Relaxed structures: P63/mmc Ti2GaC(0001) on P63/mmc MoSe2(0001)

9 cells of Ti2GaC(0001) on 7 of MoSe2(0001), with [2-1-10] along [5-4-10]; the film is strained by −4.7% and −4.7% in the plane and +2.6% along its normal. The learned potential PET-MAD placed the film on the substrate, for up to three pairs of terminations. DFT then relaxed up to 6 Å on each side of the interface, with the rest of the substrate held and the rest of the film rigid, and the same atoms of each slab alone.

The interface (18 C, 18 Ga, 28 Mo, 56 Se and 36 Ti atoms), relaxed in r2SCAN+rVV10:
156
Lattice="-1.655 8.5995 0 -6.6199 -5.733 0 0 0 50.4" pbc="T T F"
Se -6.615 -1.911 6.879
Se -3.305 -1.911 6.879
Se -4.96 0.955 6.879
Se -1.65 0.955 6.879
Se -6.615 3.822 6.879
Se -3.305 3.822 6.879
Se -1.65 6.688 6.879
Mo -6.617 -3.823 8.533
Mo -4.962 -0.956 8.533
Mo -1.652 -0.956 8.533
Mo -6.617 1.91 8.533
Mo -3.307 1.91 8.533
Mo -4.962 4.777 8.533
Mo -1.652 4.777 8.533
Se -6.617 -1.912 10.182
Se -3.307 -1.912 10.182
Se -4.962 0.954 10.182
Se -1.653 0.954 10.182
Se -6.617 3.821 10.182
Se -3.308 3.821 10.182
Se -1.653 6.687 10.182
Se -6.62 -3.822 13.467
Se -4.965 -0.955 13.467
Se -1.655 -0.956 13.467
Se -6.62 1.911 13.467
Se -3.31 1.911 13.467
Se -4.965 4.777 13.467
Se -1.655 4.777 13.467
Mo -6.62 -1.911 15.126
Mo -3.31 -1.911 15.126
Mo -4.965 0.956 15.126
Mo -1.655 0.955 15.126
Mo -6.62 3.822 15.126
Mo -3.31 3.822 15.126
Mo -1.655 6.689 15.126
Se -6.62 -3.822 16.786
Se -4.965 -0.955 16.786
Se -1.655 -0.956 16.786
Se -6.62 1.911 16.786
Se -3.31 1.911 16.786
Se -4.965 4.777 16.786
Se -1.655 4.777 16.786
Se -6.62 -1.911 20.03
Se -3.31 -1.911 20.03
Se -4.965 0.956 20.03
Se -1.655 0.955 20.03
Se -6.62 3.822 20.03
Se -3.31 3.822 20.03
Se -1.655 6.689 20.03
Mo -6.62 -3.822 21.689
Mo -4.965 -0.955 21.689
Mo -1.655 -0.956 21.689
Mo -6.62 1.911 21.689
Mo -3.31 1.911 21.689
Mo -4.965 4.777 21.689
Mo -1.655 4.777 21.689
Se -6.62 -1.911 23.349
Se -3.31 -1.911 23.349
Se -4.965 0.956 23.349
Se -1.655 0.955 23.349
Se -6.62 3.822 23.349
Se -3.31 3.822 23.349
Se -1.655 6.689 23.349
Se -6.622 -3.821 26.51
Se -4.962 -0.994 26.509
Se -6.665 1.926 26.524
Se -3.282 1.938 26.506
Se -1.633 -0.962 26.56
Se -4.975 4.795 26.552
Se -1.673 4.767 26.566
Mo -4.962 0.956 28.097
Mo -6.62 -1.941 28.166
Mo -3.293 -1.896 28.204
Mo -1.639 0.974 28.161
Mo -6.644 3.843 28.167
Mo -3.351 3.825 28.205
Mo -1.658 6.656 28.224
Se -4.975 -0.919 29.822
Se -6.577 1.901 29.835
Se -3.344 1.882 29.823
Se -6.627 -3.815 30.02
Se -1.613 -0.911 29.973
Se -1.656 4.707 29.98
Se -5.032 4.811 29.977
Ti -4.965 -3.49 32.225
Ti -2.778 -1.548 32.181
Ti -0.563 0.368 32.224
Ti -1.078 3.221 32.22
Ti -3.851 4.143 32.175
Ti -1.627 6.094 32.167
Ti -5.502 -0.605 32.263
Ti -3.306 1.311 32.272
Ti -6.066 2.256 32.271
C -3.304 5.763 33.344
C -6.615 -3.794 33.418
C -4.413 -1.894 33.407
C -7.177 -0.92 33.413
C -2.201 0.017 33.419
C -4.96 0.987 33.436
C -7.728 1.95 33.403
C -2.74 2.9 33.408
C -5.501 3.861 33.414
Ti -6.068 -2.198 34.606
Ti -3.853 -0.3 34.617
Ti -6.627 0.662 34.615
Ti -1.652 1.617 34.608
Ti -4.405 2.587 34.618
Ti -7.161 3.533 34.608
Ti -2.215 4.497 34.584
Ti -4.946 5.451 34.586
Ti -2.752 7.336 34.584
Ga -4.959 -3.474 36.833
Ga -2.752 -1.563 36.833
Ga -5.511 -0.607 36.833
Ga -0.546 0.348 36.833
Ga -3.304 1.304 36.833
Ga -6.062 2.259 36.833
Ga -1.098 3.215 36.833
Ga -3.856 4.17 36.833
Ga -1.649 6.081 36.833
Ti -6.062 -2.199 39.037
Ti -3.855 -0.288 39.037
Ti -6.613 0.667 39.037
Ti -1.648 1.623 39.037
Ti -4.407 2.578 39.037
Ti -7.165 3.534 39.037
Ti -2.2 4.489 39.037
Ti -4.958 5.445 39.037
Ti -2.752 7.356 39.037
C -6.612 -3.793 40.219
C -4.406 -1.882 40.219
C -7.164 -0.926 40.219
C -2.199 0.029 40.219
C -4.957 0.985 40.219
C -7.716 1.94 40.219
C -2.751 2.896 40.219
C -5.509 3.851 40.219
C -3.302 5.762 40.219
Ti -4.956 -3.473 41.407
Ti -2.75 -1.562 41.407
Ti -5.508 -0.607 41.407
Ti -0.543 0.349 41.407
Ti -3.301 1.304 41.407
Ti -6.06 2.26 41.407
Ti -1.095 3.215 41.407
Ti -3.853 4.171 41.407
Ti -1.646 6.082 41.407
Ga -6.052 -2.2 43.604
Ga -3.846 -0.289 43.604
Ga -6.604 0.667 43.604
Ga -1.639 1.622 43.604
Ga -4.397 2.578 43.604
Ga -7.156 3.533 43.604
Ga -2.191 4.489 43.604
Ga -4.949 5.444 43.604
Ga -2.742 7.355 43.604

The strained slab of P63/mmc Ti2GaC(0001) alone (18 C, 18 Ga and 36 Ti atoms), relaxed in r2SCAN+rVV10:
72
Lattice="-1.655 8.5995 0 -6.6199 -5.733 0 0 0 25.6" pbc="T T F"
Ti -4.959 -3.479 7.105
Ti -2.753 -1.568 7.105
Ti -5.511 -0.613 7.105
Ti -0.546 0.343 7.105
Ti -3.304 1.299 7.105
Ti -6.063 2.255 7.105
Ti -1.098 3.209 7.105
Ti -3.856 4.165 7.105
Ti -1.649 6.076 7.105
C -6.615 -3.8 8.287
C -4.408 -1.889 8.287
C -7.167 -0.933 8.287
C -2.202 0.022 8.287
C -4.96 0.978 8.287
C -7.718 1.933 8.287
C -2.753 2.889 8.287
C -5.512 3.845 8.287
C -3.305 5.755 8.287
Ti -6.064 -2.207 9.476
Ti -3.857 -0.297 9.476
Ti -6.615 0.659 9.476
Ti -1.65 1.614 9.476
Ti -4.409 2.57 9.476
Ti -7.167 3.525 9.476
Ti -2.202 4.481 9.476
Ti -4.96 5.436 9.476
Ti -2.754 7.348 9.476
Ga -4.961 -3.481 11.703
Ga -2.754 -1.57 11.703
Ga -5.512 -0.614 11.703
Ga -0.547 0.341 11.703
Ga -3.306 1.297 11.703
Ga -6.064 2.252 11.703
Ga -1.099 3.208 11.703
Ga -3.857 4.163 11.703
Ga -1.651 6.074 11.703
Ti -6.063 -2.206 13.907
Ti -3.857 -0.295 13.907
Ti -6.615 0.66 13.907
Ti -1.65 1.616 13.907
Ti -4.408 2.571 13.907
Ti -7.166 3.527 13.907
Ti -2.202 4.482 13.907
Ti -4.96 5.438 13.907
Ti -2.753 7.349 13.907
C -6.614 -3.8 15.088
C -4.407 -1.889 15.088
C -7.166 -0.933 15.088
C -2.201 0.022 15.088
C -4.959 0.977 15.088
C -7.717 1.933 15.088
C -2.752 2.889 15.088
C -5.511 3.844 15.088
C -3.304 5.755 15.088
Ti -4.958 -3.481 16.277
Ti -2.751 -1.57 16.277
Ti -5.509 -0.614 16.277
Ti -0.545 0.341 16.277
Ti -3.303 1.297 16.277
Ti -6.061 2.252 16.277
Ti -1.096 3.208 16.277
Ti -3.854 4.163 16.277
Ti -1.648 6.074 16.277
Ga -6.054 -2.207 18.474
Ga -3.847 -0.296 18.474
Ga -6.606 0.66 18.474
Ga -1.641 1.615 18.474
Ga -4.399 2.571 18.474
Ga -7.157 3.526 18.474
Ga -2.192 4.482 18.474
Ga -4.951 5.437 18.474
Ga -2.744 7.348 18.474
